Relaxed crystal structures

AgNbO3 (R3c), relaxed in r2SCAN:
{"group": "R3c", "cell": {"a": 5.537, "c": 13.865}, "sites": [["Ag", "6a", 0, 0, 0.272], ["Nb", "6a", 0, 0, 0.0275], ["O", "18b", 0.1037, 0.3344, 0.0955]]}

AuTaO3 (C2/m), relaxed in r2SCAN:
{"group": "C2/m", "cell": {"a": 9.566, "b": 8.626, "c": 7.21, "beta": 89.73}, "sites": [["Au", "4g", 0, 0.1723, 0], ["Au", "4i", 0.2305, 0, 0.1984], ["Ta", "4h", 0, 0.2014, 0.5], ["Ta", "4i", 0.2528, 0, 0.7101], ["O", "4i", 0.1302, 0, 0.449], ["O", "4i", 0.3147, 0, 0.9456], ["O", "8j", 0.0961, 0.1623, 0.7401], ["O", "8j", 0.13, 0.3389, 0.3993]]}

TiSnO3 (I4), relaxed in r2SCAN:
{"group": "I4", "cell": {"a": 12.359, "c": 3.822}, "sites": [["Sn", "8c", 0.1715, 0.149, 0.55], ["Ti", "8c", 0.464, 0.1405, 0.4477], ["O", "8c", 0.6035, 0.0278, 0.4409], ["O", "8c", 0.1705, 0.2899, -0.0697], ["O", "8c", 0.5507, 0.2531, 0.4315]]}

TlNbO3 (R3m), relaxed in r2SCAN:
{"group": "R3m", "cell": {"a": 5.796, "c": 7.149}, "sites": [["Tl", "3a", 0, 0, 0], ["Nb", "3a", 0, 0, 0.4871], ["O", "9b", 0.1636, 0.3272, 0.3605]]}

HgTiO3 (R3c), relaxed in r2SCANh:
{"group": "R3c", "cell": {"a": 5.379, "c": 13.661}, "sites": [["Hg", "6a", 0, 0, 0.262], ["Ti", "6a", 0, 0, 0.0149], ["O", "18b", 0.0812, 0.332, 0.0861]]}
